Relaxed structures from a DFT study of the reaction O-SiH2I* + H2O + H2O → O-SiH2(OH)* + HI + H2O (co-reactant's ligand exchange; following O-H* + SiH2I2 → O-SiH2I* + HI; the grafted Si is bonded to one O of the surface) on α-cristobalite SiO2(101) with 4.9 single silanols per nm²

They can include metastable forms and reference structures, such as a clean host or a free molecule. Learned potentials proposed many of the starting structures, and made any amorphous part.

A slab (H21IO66Si33), relaxed in r2SCAN+rVV10 with the first 40 atoms held:
121
Lattice="12.8567 0 0 -2.0524 12.6918 0 0 0 27.5" pbc="T T F"
H 7.08 2.814 6
H 3.353 5.987 6
H -0.375 9.16 6
H 8.755 12.333 6
H 1.73 0.184 6.474
H 10.859 3.357 6.474
H 7.132 6.53 6.474
H 3.405 9.703 6.474
O 5.86 1.102 7.332
O 2.133 4.275 7.332
O 11.262 7.448 7.332
O 7.535 10.621 7.332
Si 6.589 2.542 7.355
Si 2.862 5.715 7.355
Si -0.866 8.888 7.355
Si 8.264 12.061 7.355
Si 2.254 0.295 7.843
O 9.267 0.518 7.773
Si 11.383 3.467 7.843
O 5.539 3.691 7.773
Si 7.656 6.64 7.843
O 1.812 6.864 7.773
Si 3.929 9.813 7.843
O 10.941 10.037 7.773
O 0 2.816 7.898
O 9.129 5.989 7.898
O 5.402 9.162 7.898
O 1.675 12.335 7.898
Si 5.232 0.017 8.345
O 2.383 1.84 8.29
Si 1.505 3.19 8.345
O 11.512 5.013 8.29
Si 10.634 6.363 8.345
O 7.785 8.186 8.29
Si 6.907 9.536 8.345
O 4.058 11.358 8.29
O 7.806 2.577 8.414
O 4.078 5.75 8.414
O 0.351 8.923 8.414
O 9.481 12.096 8.414
Si 9.107 1.72 8.845
Si 5.371 4.892 8.843
Si 1.654 8.066 8.85
Si 10.776 11.236 8.848
O 10.408 2.676 8.865
O 6.681 5.838 8.868
O 2.952 9.027 8.861
O -0.775 12.189 8.865
O 5.281 0.645 9.834
O 1.504 3.833 9.827
O 10.675 6.967 9.842
O 6.945 10.179 9.822
O 8.925 1.131 10.336
O 5.115 4.301 10.325
O 1.505 7.49 10.346
O 10.552 10.647 10.334
Si 4.658 0.397 11.297
O 0.193 2.159 11.341
Si 0.925 3.606 11.317
Si 10.088 6.734 11.327
O 5.606 8.469 11.277
Si 6.34 9.908 11.289
O 1.794 11.694 11.273
O 9.295 5.323 11.353
O 5.299 11.091 11.648
O 3.662 1.61 11.659
O -0.092 4.782 11.729
O 9.06 7.937 11.659
Si 9.468 1.324 11.846
Si 5.721 4.475 11.808
Si -1.738 10.819 11.838
O 7.18 3.792 11.875
Si 2.033 7.7 11.865
O 10.94 0.693 12.028
O -0.271 10.153 11.951
O 3.507 7.075 12.071
O 5.883 6.022 12.224
O 2.149 9.27 12.246
O -1.58 12.38 12.223
O 9.581 2.881 12.257
Si 8.671 4.217 12.344
Si 1.237 10.597 12.319
O 5.829 0.381 12.418
Si 12.474 1.05 12.37
O 2.156 3.644 12.367
O 11.252 6.761 12.439
Si 5.053 7.407 12.375
O 7.529 9.96 12.38
O 8.436 0.552 12.821
Si 3.427 2.753 12.779
O 0.997 6.962 12.835
Si 8.827 9.083 12.777
Si 5.121 12.244 12.764
O 4.75 3.705 12.866
Si -0.259 5.943 12.873
O 10.117 10.059 12.855
O 1.343 11.316 13.778
O 12.547 1.61 13.899
O 8.669 4.78 13.867
O 5.237 8.01 13.871
O 3.072 2.115 14.226
H 6.143 8.079 14.199
O 8.447 8.421 14.214
O 4.993 11.555 14.214
H 0.562 1.817 14.259
H 7.891 4.492 14.41
O -0.319 5.4 14.365
H 3.577 1.36 14.549
H 8.949 7.654 14.506
H 5.763 3.759 14.593
H 1.061 10.822 14.551
H 11.899 4.715 14.697
H 11.207 2.768 14.76
H 10.057 3.819 14.774
O 10.879 3.556 15.219
O 6.519 3.883 15.186
H 3.274 10.07 15.409
H 6.615 3.043 15.648
Si 4.318 11.09 15.597
H 5.364 10.66 16.54
I 5.269 0.363 16.633

A slab (H21IO66Si33), relaxed in r2SCAN+rVV10 with the first 40 atoms held:
121
Lattice="12.8567 0 0 -2.0524 12.6918 0 0 0 27.5" pbc="T T F"
H 7.08 2.814 6
H 3.353 5.987 6
H -0.375 9.16 6
H 8.755 12.333 6
H 1.73 0.184 6.474
H 10.859 3.357 6.474
H 7.132 6.53 6.474
H 3.405 9.703 6.474
O 5.86 1.102 7.332
O 2.133 4.275 7.332
O 11.262 7.448 7.332
O 7.535 10.621 7.332
Si 6.589 2.542 7.355
Si 2.862 5.715 7.355
Si -0.866 8.888 7.355
Si 8.264 12.061 7.355
Si 2.254 0.295 7.843
O 9.267 0.518 7.773
Si 11.383 3.467 7.843
O 5.539 3.691 7.773
Si 7.656 6.64 7.843
O 1.812 6.864 7.773
Si 3.929 9.813 7.843
O 10.941 10.037 7.773
O 0 2.816 7.898
O 9.129 5.989 7.898
O 5.402 9.162 7.898
O 1.675 12.335 7.898
Si 5.232 0.017 8.345
O 2.383 1.84 8.29
Si 1.505 3.19 8.345
O 11.512 5.013 8.29
Si 10.634 6.363 8.345
O 7.785 8.186 8.29
Si 6.907 9.536 8.345
O 4.058 11.358 8.29
O 7.806 2.577 8.414
O 4.078 5.75 8.414
O 0.351 8.923 8.414
O 9.481 12.096 8.414
Si 9.108 1.721 8.85
O 10.407 2.679 8.862
Si 5.378 4.89 8.851
O 6.678 5.849 8.864
Si 1.649 8.066 8.853
O 2.956 9.017 8.866
Si 10.776 11.237 8.852
O -0.774 12.189 8.864
O 5.259 0.643 9.832
O 1.539 3.839 9.819
O 10.665 7.012 9.821
O 6.914 10.162 9.831
O 5.191 4.296 10.343
O 10.538 10.667 10.342
O 8.941 1.153 10.352
O 1.448 7.504 10.358
O 0.12 2.151 11.234
O 9.187 5.37 11.226
Si 4.603 0.406 11.286
Si 0.882 3.579 11.263
Si 9.993 6.773 11.262
O 5.467 8.559 11.331
Si 6.272 9.965 11.294
O 1.766 11.686 11.271
O 3.592 1.624 11.609
O -0.151 4.777 11.596
O 8.987 7.984 11.607
O 5.282 11.198 11.615
Si 9.437 1.396 11.875
Si 5.673 4.515 11.873
Si 1.921 7.712 11.891
Si 11.07 10.851 11.862
O -0.321 10.202 11.997
O 10.899 0.771 12.136
O 7.15 3.916 12.121
O 3.39 7.082 12.128
O 9.56 2.965 12.231
O 5.784 6.091 12.211
O 2.03 9.26 12.317
O -1.647 12.413 12.251
O 5.771 0.445 12.409
Si 12.456 1.112 12.373
O 2.043 3.62 12.387
Si 8.69 4.318 12.36
O 11.157 6.764 12.389
Si 4.937 7.45 12.383
O 7.452 9.984 12.396
Si 1.189 10.649 12.384
Si -0.385 5.894 12.744
O 8.372 0.653 12.834
Si 3.357 2.745 12.755
O 4.629 3.745 12.839
Si 8.757 9.103 12.758
O 10.041 10.08 12.848
Si 5.07 12.326 12.754
O 0.893 6.891 12.852
O -0.161 1.799 13.832
O 8.901 4.999 13.827
O 1.331 11.394 13.799
O 5.082 8.005 13.913
H 0.745 1.746 14.17
O 2.986 2.04 14.171
H 9.796 4.94 14.188
O -0.71 5.171 14.167
H 5.98 8.134 14.247
O 8.387 8.377 14.169
O 4.92 11.583 14.175
H -0.378 4.275 14.294
H 8.755 7.502 14.329
H 3.437 1.217 14.402
H 1.266 10.858 14.641
H 2.093 7.116 14.808
H 3.476 7.785 14.951
O 2.616 7.679 15.39
H 1.751 9.103 15.791
Si 4.778 11.466 15.776
O 1.199 9.907 15.936
H 4.211 10.147 16.118
H 6.08 11.695 16.431
I 5.293 0.479 16.65
H 1.529 10.322 16.738

A slab (H21IO66Si33), relaxed in r2SCAN+rVV10 with the first 40 atoms held:
121
Lattice="12.8567 0 0 -2.0524 12.6918 0 0 0 27.5" pbc="T T F"
H 7.08 2.814 6
H 3.353 5.987 6
H -0.375 9.16 6
H 8.755 12.333 6
H 1.73 0.184 6.474
H 10.859 3.357 6.474
H 7.132 6.53 6.474
H 3.405 9.703 6.474
O 5.86 1.102 7.332
O 2.133 4.275 7.332
O 11.262 7.448 7.332
O 7.535 10.621 7.332
Si 6.589 2.542 7.355
Si 2.862 5.715 7.355
Si -0.866 8.888 7.355
Si 8.264 12.061 7.355
Si 2.254 0.295 7.843
O 9.267 0.518 7.773
Si 11.383 3.467 7.843
O 5.539 3.691 7.773
Si 7.656 6.64 7.843
O 1.812 6.864 7.773
Si 3.929 9.813 7.843
O 10.941 10.037 7.773
O 0 2.816 7.898
O 9.129 5.989 7.898
O 5.402 9.162 7.898
O 1.675 12.335 7.898
Si 5.232 0.017 8.345
O 2.383 1.84 8.29
Si 1.505 3.19 8.345
O 11.512 5.013 8.29
Si 10.634 6.363 8.345
O 7.785 8.186 8.29
Si 6.907 9.536 8.345
O 4.058 11.358 8.29
O 7.806 2.577 8.414
O 4.078 5.75 8.414
O 0.351 8.923 8.414
O 9.481 12.096 8.414
Si 9.108 1.722 8.848
O 10.408 2.678 8.862
Si 5.377 4.89 8.854
O 6.678 5.848 8.864
Si 1.648 8.067 8.854
O 2.956 9.015 8.866
Si 10.777 11.237 8.852
O -0.774 12.189 8.864
O 5.279 0.644 9.827
O 1.547 3.831 9.823
O 10.667 7.01 9.821
O 6.899 10.157 9.837
O 8.938 1.151 10.348
O 5.188 4.298 10.346
O 10.543 10.671 10.345
O 1.432 7.517 10.36
O 0.122 2.138 11.226
O 9.186 5.362 11.219
O 1.793 11.658 11.249
Si 4.615 0.388 11.27
Si 0.893 3.562 11.268
Si 9.996 6.764 11.261
Si 6.283 9.945 11.312
O 5.496 8.529 11.353
O 3.582 1.592 11.575
O -0.136 4.76 11.605
O 8.994 7.975 11.61
O 5.279 11.159 11.668
Si 9.438 1.392 11.869
Si 5.666 4.495 11.882
Si 1.917 7.708 11.892
Si 11.078 10.85 11.864
O -0.309 10.211 11.995
O 10.898 0.762 12.123
O 7.15 3.904 12.118
O 3.385 7.067 12.092
O 9.563 2.961 12.228
O 5.763 6.064 12.251
O 2.029 9.25 12.346
O -1.644 12.411 12.264
O 5.775 0.441 12.398
Si 12.451 1.107 12.369
O 2.05 3.578 12.399
Si 8.689 4.313 12.355
O 11.161 6.746 12.385
Si 4.925 7.431 12.397
O 7.475 9.977 12.4
Si 1.203 10.648 12.379
Si 3.363 2.691 12.745
Si -0.381 5.879 12.748
O 8.374 0.65 12.828
O 4.631 3.694 12.836
Si 8.775 9.091 12.769
O 10.058 10.071 12.85
Si 5.071 12.323 12.77
O 0.894 6.88 12.853
O -0.181 1.805 13.826
O 8.898 4.997 13.821
O 1.34 11.431 13.782
O 4.996 7.99 13.924
O 3.039 1.921 14.142
H 3.292 0.987 14.188
H 0.717 1.743 14.182
H 9.793 4.944 14.182
O -0.708 5.16 14.171
O 8.429 8.368 14.182
O 4.904 11.659 14.232
H -0.389 4.258 14.295
H 8.733 7.464 14.311
H 5.847 8.242 14.302
H 1.356 10.896 14.63
H 2.021 7.082 14.751
H 3.412 7.72 14.957
O 2.543 7.6 15.373
H 1.82 9.084 15.732
Si 4.681 12.003 15.801
O 1.387 9.955 15.916
H 3.289 12.435 16.045
H 7.705 0.324 16.258
H 1.817 10.285 16.709
I 5.053 9.974 17.114

A slab (H21IO66Si33), relaxed in r2SCAN+rVV10 with the first 40 atoms held:
121
Lattice="12.8567 0 0 -2.0524 12.6918 0 0 0 27.5" pbc="T T F"
H 7.08 2.814 6
H 3.353 5.987 6
H -0.375 9.16 6
H 8.755 12.333 6
H 1.73 0.184 6.474
H 10.859 3.357 6.474
H 7.132 6.53 6.474
H 3.405 9.703 6.474
O 5.86 1.102 7.332
O 2.133 4.275 7.332
O 11.262 7.448 7.332
O 7.535 10.621 7.332
Si 6.589 2.542 7.355
Si 2.862 5.715 7.355
Si -0.866 8.888 7.355
Si 8.264 12.061 7.355
Si 2.254 0.294 7.843
O 9.266 0.518 7.774
Si 11.383 3.467 7.843
O 5.539 3.691 7.774
Si 7.656 6.64 7.843
O 1.812 6.864 7.774
Si 3.929 9.813 7.843
O 10.942 10.037 7.774
O 0 2.816 7.898
O 9.129 5.989 7.898
O 5.402 9.162 7.898
O 1.675 12.335 7.898
Si 5.232 0.017 8.345
O 2.383 1.84 8.29
Si 1.505 3.19 8.345
O 11.512 5.013 8.29
Si 10.634 6.363 8.345
O 7.785 8.186 8.29
Si 6.907 9.536 8.345
O 4.058 11.358 8.29
O 7.806 2.577 8.414
O 4.078 5.75 8.414
O 0.351 8.923 8.414
O 9.48 12.096 8.414
Si 9.107 1.724 8.849
Si 5.372 4.891 8.849
Si 10.774 11.234 8.846
O 10.412 2.673 8.866
O 6.679 5.842 8.865
Si 1.653 8.066 8.853
O 2.952 9.026 8.862
O -0.776 12.187 8.868
O 5.267 0.639 9.838
O 1.509 3.827 9.828
O 10.706 6.997 9.824
O 6.936 10.17 9.828
O 5.131 4.304 10.333
O 10.522 10.627 10.321
O 8.931 1.18 10.364
O 1.49 7.496 10.353
O 9.244 5.309 11.18
Si 4.636 0.394 11.301
O 0.185 2.136 11.322
Si 0.913 3.588 11.306
Si 10.046 6.713 11.264
O 5.526 8.505 11.282
Si 6.318 9.914 11.293
O 1.784 11.68 11.275
O 9.013 7.914 11.586
O 3.635 1.6 11.669
O -0.129 4.755 11.687
O 5.325 11.138 11.651
Si 5.695 4.492 11.838
Si 11.073 10.783 11.83
Si 9.448 1.395 11.88
O 7.168 3.843 11.937
Si 1.98 7.691 11.885
O -0.307 10.143 11.938
O 10.911 0.752 12.106
O 3.454 7.079 12.118
O 5.839 6.054 12.216
O -1.642 12.346 12.213
O 9.55 2.943 12.327
Si 8.667 4.307 12.317
O 2.087 9.257 12.289
Si 1.194 10.599 12.321
O 5.813 0.386 12.418
Si 12.475 1.047 12.37
O 2.116 3.628 12.379
O 11.177 6.705 12.416
Si 5.003 7.428 12.385
O 7.503 9.923 12.392
Si 8.795 9.015 12.749
Si 3.407 2.753 12.788
Si -0.325 5.904 12.829
O 0.927 6.927 12.829
O 10.078 10.004 12.842
Si 5.112 12.273 12.776
O 8.422 0.603 12.86
O 4.707 3.714 12.855
O 8.735 5.088 13.733
O 1.275 11.348 13.764
O -0.233 1.586 13.905
O 5.213 8.039 13.876
O 8.458 8.257 14.149
H 0.657 1.782 14.23
O 3.014 2.102 14.223
H 8.686 7.317 14.18
H 6.128 8.096 14.184
O 5.002 11.591 14.231
O -0.406 5.31 14.316
H 9.245 4.666 14.465
H 3.571 1.406 14.593
H 11.717 4.755 14.631
H 1.007 10.876 14.555
H 9.56 0.909 14.738
H 11.074 1.193 14.894
H 3.25 9.924 15.112
O 10.211 1.312 15.327
H 10.226 2.937 15.443
O 10.324 3.93 15.496
Si 4.24 10.942 15.498
H 10.303 4.153 16.43
H 5.243 10.43 16.448
I 5.066 0.042 16.676

A slab (H17IO64Si33), relaxed in r2SCAN+rVV10 with the first 40 atoms held:
115
Lattice="12.8567 0 0 -2.0524 12.6918 0 0 0 27.5" pbc="T T F"
H 7.08 2.814 6
H 3.353 5.987 6
H -0.375 9.16 6
H 8.755 12.333 6
H 1.73 0.184 6.474
H 10.859 3.357 6.474
H 7.132 6.53 6.474
H 3.405 9.703 6.474
O 5.86 1.102 7.332
O 2.133 4.275 7.332
O 11.262 7.448 7.332
O 7.535 10.621 7.332
Si 6.589 2.542 7.355
Si 2.862 5.715 7.355
Si -0.866 8.888 7.355
Si 8.264 12.061 7.355
Si 2.254 0.295 7.843
O 9.267 0.518 7.773
Si 11.383 3.467 7.843
O 5.539 3.691 7.773
Si 7.656 6.64 7.843
O 1.812 6.864 7.773
Si 3.929 9.813 7.843
O 10.941 10.037 7.773
O 0 2.816 7.898
O 9.129 5.989 7.898
O 5.402 9.162 7.898
O 1.675 12.335 7.898
Si 5.232 0.017 8.345
O 2.383 1.84 8.29
Si 1.505 3.19 8.345
O 11.512 5.013 8.29
Si 10.634 6.363 8.345
O 7.785 8.186 8.29
Si 6.907 9.536 8.345
O 4.058 11.358 8.29
O 7.806 2.577 8.414
O 4.078 5.75 8.414
O 0.351 8.923 8.414
O 9.481 12.096 8.414
Si 9.109 1.721 8.85
Si 10.774 11.237 8.848
O 10.408 2.679 8.862
Si 5.378 4.891 8.852
O 6.679 5.848 8.863
Si 1.65 8.065 8.855
O 2.952 9.022 8.864
O -0.774 12.186 8.866
O 5.245 0.632 9.841
O 1.532 3.834 9.822
O 10.671 7.016 9.817
O 6.918 10.17 9.828
O 5.196 4.304 10.346
O 10.521 10.656 10.332
O 8.945 1.152 10.351
O 1.465 7.497 10.357
O 0.131 2.134 11.243
O 9.202 5.35 11.204
Si 4.602 0.407 11.304
Si 0.878 3.57 11.268
Si 9.993 6.762 11.251
O 5.458 8.547 11.288
Si 6.266 9.949 11.284
O 1.75 11.689 11.301
O 3.602 1.627 11.649
O -0.164 4.758 11.608
O 8.973 7.964 11.589
O 5.279 11.182 11.617
Si 9.441 1.386 11.876
Si 5.686 4.533 11.874
Si 1.933 7.685 11.898
Si 11.046 10.829 11.85
O -0.346 10.166 11.98
O 10.903 0.761 12.137
O 7.158 3.921 12.119
O 3.408 7.085 12.141
O 9.56 2.954 12.239
O 5.801 6.104 12.217
O -1.651 12.386 12.248
O 2.023 9.246 12.314
O 5.768 0.416 12.428
Si 12.461 1.093 12.377
O 2.042 3.616 12.388
Si 8.701 4.315 12.353
O 11.149 6.762 12.383
Si 4.953 7.467 12.395
O 7.443 9.958 12.392
Si 1.161 10.61 12.351
Si -0.393 5.892 12.743
Si 8.745 9.072 12.75
O 8.374 0.638 12.829
Si 3.367 2.772 12.775
O 4.643 3.763 12.841
O 0.884 6.881 12.833
O 10.028 10.056 12.843
Si 5.079 12.306 12.762
O -0.147 1.757 13.844
O 8.922 5.016 13.809
O 1.269 11.347 13.796
O 5.153 8.075 13.887
H 0.764 1.728 14.17
O 2.995 2.121 14.214
H 9.822 4.961 14.161
O -0.755 5.187 14.167
H 6.067 8.165 14.191
O 8.399 8.332 14.158
O 4.962 11.584 14.196
H 8.707 7.425 14.269
H -0.339 4.343 14.366
H 3.601 1.491 14.627
H 0.998 10.876 14.587
H 3.232 10.025 15.276
Si 4.244 11.061 15.542
H 5.27 10.604 16.494
I 5.136 0.259 16.63

A slab (H17IO64Si33), relaxed in r2SCAN+rVV10 with the first 40 atoms held:
115
Lattice="12.8567 0 0 -2.0524 12.6918 0 0 0 27.5" pbc="T T F"
H 7.08 2.814 6
H 3.353 5.987 6
H -0.375 9.16 6
H 8.755 12.333 6
H 1.73 0.184 6.474
H 10.859 3.357 6.474
H 7.132 6.53 6.474
H 3.405 9.703 6.474
O 5.86 1.102 7.332
O 2.133 4.275 7.332
O 11.262 7.448 7.332
O 7.535 10.621 7.332
Si 6.589 2.542 7.355
Si 2.862 5.715 7.355
Si -0.866 8.888 7.355
Si 8.264 12.061 7.355
Si 2.254 0.294 7.843
O 9.266 0.518 7.774
Si 11.383 3.467 7.843
O 5.539 3.691 7.774
Si 7.656 6.64 7.843
O 1.812 6.864 7.774
Si 3.929 9.813 7.843
O 10.942 10.037 7.774
O 0 2.816 7.898
O 9.129 5.989 7.898
O 5.402 9.162 7.898
O 1.675 12.335 7.898
Si 5.232 0.017 8.345
O 2.383 1.84 8.29
Si 1.505 3.19 8.345
O 11.512 5.013 8.29
Si 10.634 6.363 8.345
O 7.785 8.186 8.29
Si 6.907 9.536 8.345
O 4.058 11.358 8.29
O 7.806 2.577 8.414
O 4.078 5.75 8.414
O 0.351 8.923 8.414
O 9.48 12.096 8.414
Si 9.103 1.721 8.844
Si 5.375 4.891 8.844
O 10.409 2.672 8.866
O 6.681 5.843 8.865
Si 1.653 8.067 8.855
O 2.954 9.023 8.863
Si 10.776 11.239 8.854
O -0.773 12.188 8.865
O 5.27 0.645 9.829
O 1.554 3.799 9.839
O 10.683 6.968 9.842
O 6.922 10.176 9.828
O 8.873 1.154 10.334
O 5.154 4.287 10.322
O 1.488 7.511 10.364
O 10.54 10.688 10.354
Si 4.636 0.384 11.285
O 0.142 2.118 11.284
Si 0.931 3.53 11.299
O 9.256 5.297 11.282
Si 10.06 6.701 11.303
O 5.572 8.465 11.276
Si 6.318 9.898 11.296
O 1.798 11.663 11.266
O 3.618 1.584 11.639
O -0.091 4.735 11.642
O 9.047 7.904 11.655
O 5.28 11.072 11.689
Si 9.442 1.311 11.836
Si 5.717 4.468 11.825
O 10.905 0.65 11.936
Si 2.007 7.702 11.889
Si 11.088 10.836 11.87
O 7.179 3.791 11.954
O -0.293 10.196 11.96
O 3.478 7.072 12.093
O 5.867 6.026 12.205
O 9.576 2.862 12.29
Si 8.69 4.213 12.336
O 2.088 9.255 12.323
O -1.642 12.382 12.338
O 5.816 0.397 12.393
Si 12.409 1.061 12.368
O 2.086 3.53 12.433
O 11.223 6.675 12.429
Si 5.032 7.4 12.379
O 7.512 9.928 12.383
Si 1.217 10.612 12.361
O 8.424 0.54 12.822
Si 3.435 2.711 12.792
O 4.702 3.717 12.831
Si -0.274 5.873 12.778
O 0.977 6.891 12.84
Si 8.809 9.05 12.774
Si 5.092 12.253 12.771
O 10.093 10.026 12.856
O 8.796 4.926 13.8
O 12.493 1.668 13.865
O 5.212 7.985 13.878
O 1.337 11.241 13.852
H 12.352 2.61 14.006
H 0.929 12.097 14.021
O 3.246 2.006 14.24
O -0.435 5.134 14.223
H 6.116 8.134 14.183
O 8.442 8.356 14.202
O 4.909 11.611 14.245
H 8.838 7.497 14.38
H 8.736 4.359 14.572
H 4.029 1.972 14.806
H 0.263 5.291 14.863
Si 4.561 11.987 15.776
I 6.441 1.762 16.012
H 3.255 11.444 16.182
H 5.661 11.575 16.664

A slab (H18O65Si33), relaxed in r2SCAN+rVV10 with the first 40 atoms held:
116
Lattice="12.8567 0 0 -2.0524 12.6918 0 0 0 27.5" pbc="T T F"
H 7.08 2.814 6
H 3.353 5.987 6
H -0.375 9.16 6
H 8.755 12.333 6
H 1.73 0.184 6.474
H 10.859 3.357 6.474
H 7.132 6.53 6.474
H 3.405 9.703 6.474
O 5.86 1.102 7.332
O 2.133 4.275 7.332
O 11.262 7.448 7.332
O 7.535 10.621 7.332
Si 6.589 2.542 7.355
Si 2.862 5.715 7.355
Si -0.866 8.888 7.355
Si 8.264 12.061 7.355
Si 2.254 0.295 7.843
O 9.267 0.518 7.773
Si 11.383 3.467 7.843
O 5.539 3.691 7.773
Si 7.656 6.64 7.843
O 1.812 6.864 7.773
Si 3.929 9.813 7.843
O 10.941 10.037 7.773
O 0 2.816 7.898
O 9.129 5.989 7.898
O 5.402 9.162 7.898
O 1.675 12.335 7.898
Si 5.232 0.017 8.345
O 2.383 1.84 8.29
Si 1.505 3.19 8.345
O 11.512 5.013 8.29
Si 10.634 6.363 8.345
O 7.785 8.186 8.29
Si 6.907 9.536 8.345
O 4.058 11.358 8.29
O 7.806 2.577 8.414
O 4.078 5.75 8.414
O 0.351 8.923 8.414
O 9.481 12.096 8.414
Si 9.109 1.722 8.849
Si 1.643 8.064 8.849
Si 10.779 11.239 8.846
O 10.409 2.678 8.861
Si 5.377 4.892 8.858
O 6.679 5.849 8.863
O 2.953 9.013 8.868
O -0.772 12.19 8.865
O 5.28 0.624 9.842
O 1.552 3.84 9.818
O 10.666 7.021 9.817
O 6.906 10.126 9.849
O 1.371 7.493 10.333
O 10.558 10.667 10.34
O 8.952 1.152 10.351
O 5.2 4.317 10.358
O 0.167 2.109 11.205
O 9.222 5.344 11.207
Si 4.658 0.363 11.306
Si 0.908 3.548 11.26
Si 10.023 6.748 11.263
Si 6.312 9.925 11.335
O 1.841 11.628 11.292
O 5.532 8.519 11.446
O 3.617 1.552 11.641
O -0.149 4.712 11.618
O 9.008 7.944 11.648
O 5.324 11.156 11.673
Si 1.939 7.615 11.842
Si -1.73 10.846 11.843
Si 9.471 1.387 11.867
Si 5.69 4.511 11.894
O 3.408 6.964 11.878
O -0.267 10.185 11.962
O 10.935 0.754 12.106
O 7.175 3.907 12.105
O 9.589 2.954 12.237
O 5.783 6.065 12.31
O 2.076 9.162 12.303
Si 1.258 10.551 12.348
O -1.594 12.4 12.256
O 5.813 0.396 12.441
Si 12.49 1.093 12.354
O 2.075 3.572 12.379
Si 8.713 4.307 12.35
O 11.195 6.739 12.376
Si 4.869 7.4 12.426
O 7.534 9.99 12.402
O 8.42 0.641 12.834
Si 3.387 2.704 12.758
O 4.666 3.684 12.838
Si -0.363 5.851 12.75
O 0.93 6.817 12.829
Si 8.836 9.102 12.759
O 10.121 10.07 12.842
Si 5.127 12.3 12.802
O -0.141 1.789 13.812
O 8.92 5.01 13.808
O 1.389 11.254 13.814
O 4.685 7.898 13.934
H 0.767 1.758 14.148
O 3.015 2.009 14.185
H 9.821 4.978 14.159
O -0.735 5.147 14.171
O 8.573 8.441 14.233
H -0.39 4.261 14.325
H 8.616 7.48 14.303
O 5.005 11.637 14.266
H 3.445 1.171 14.386
H 5.295 8.474 14.435
H 1.579 10.683 14.561
H 7.177 9.24 15.06
O 6.292 9.532 15.35
Si 5.936 11.125 15.51
H 7.188 11.914 15.561
H 5.114 11.266 16.724

A slab (H18O65Si33), relaxed in r2SCAN+rVV10 with the first 40 atoms held:
116
Lattice="12.8567 0 0 -2.0524 12.6918 0 0 0 27.5" pbc="T T F"
H 7.08 2.814 6
H 3.353 5.987 6
H -0.375 9.16 6
H 8.755 12.333 6
H 1.73 0.184 6.474
H 10.859 3.357 6.474
H 7.132 6.53 6.474
H 3.405 9.703 6.474
O 5.86 1.102 7.332
O 2.133 4.275 7.332
O 11.262 7.448 7.332
O 7.535 10.621 7.332
Si 6.589 2.542 7.355
Si 2.862 5.715 7.355
Si -0.866 8.888 7.355
Si 8.264 12.061 7.355
Si 2.254 0.295 7.843
O 9.267 0.518 7.773
Si 11.383 3.467 7.843
O 5.539 3.691 7.773
Si 7.656 6.64 7.843
O 1.812 6.864 7.773
Si 3.929 9.813 7.843
O 10.941 10.037 7.773
O 0 2.816 7.898
O 9.129 5.989 7.898
O 5.402 9.162 7.898
O 1.675 12.335 7.898
Si 5.232 0.017 8.345
O 2.383 1.84 8.29
Si 1.505 3.19 8.345
O 11.512 5.013 8.29
Si 10.634 6.363 8.345
O 7.785 8.186 8.29
Si 6.907 9.536 8.345
O 4.058 11.358 8.29
O 7.806 2.577 8.414
O 4.078 5.75 8.414
O 0.351 8.923 8.414
O 9.481 12.096 8.414
Si 10.775 11.238 8.845
Si 9.11 1.721 8.851
O 10.409 2.678 8.862
Si 5.379 4.892 8.854
O 6.679 5.85 8.862
Si 1.649 8.063 8.85
O 2.949 9.023 8.867
O -0.77 12.184 8.868
O 5.207 0.613 9.843
O 1.558 3.849 9.814
O 10.691 7.023 9.812
O 6.899 10.176 9.833
O 5.211 4.302 10.349
O 1.452 7.468 10.34
O 10.519 10.663 10.331
O 8.963 1.152 10.356
O 0.25 2.1 11.231
O 9.248 5.338 11.189
Si 0.938 3.564 11.269
Si 10.034 6.751 11.252
O 5.501 8.552 11.332
Si 6.308 9.953 11.319
Si 4.667 0.451 11.351
O 1.862 11.717 11.53
O -0.145 4.711 11.616
O 9.013 7.944 11.605
O 3.644 1.646 11.697
O 5.327 11.168 11.733
Si 11.094 10.813 11.831
Si 9.519 1.387 11.863
Si 5.734 4.534 11.867
Si 1.969 7.625 11.865
O -0.289 10.148 11.885
O 3.447 7.016 12.045
O 10.991 0.768 12.074
O 7.206 3.906 12.088
O 9.625 2.955 12.229
O 5.866 6.105 12.205
Si 8.746 4.304 12.336
O 2.071 9.187 12.28
O -1.58 12.359 12.261
O 5.924 0.56 12.354
Si 12.544 1.077 12.361
O 2.099 3.65 12.387
O 11.2 6.745 12.373
Si 4.969 7.438 12.387
O 7.521 9.957 12.388
Si 1.196 10.53 12.382
Si -0.357 5.857 12.743
Si 3.415 2.807 12.814
O 0.933 6.831 12.824
Si 8.809 9.059 12.763
O 10.108 10.028 12.844
Si 5.152 12.369 12.802
O 8.509 0.623 12.858
O 4.702 3.785 12.859
O -0.092 1.75 13.828
O 8.951 5.009 13.794
O 5.04 7.999 13.902
O 1.142 11.035 13.948
H 0.816 1.746 14.166
H 9.847 4.956 14.154
O -0.725 5.167 14.172
O 8.493 8.338 14.183
O 3.047 2.183 14.259
H 8.711 7.401 14.258
H 5.904 8.222 14.265
O 4.875 11.799 14.286
H -0.331 4.31 14.364
H 0.709 10.436 14.562
H 3.692 1.597 14.705
H 2.039 12.211 14.83
O 4.654 0.192 15.267
Si 4.122 12.37 15.624
H 6.878 0.861 16.157
H 4.087 11.249 16.585
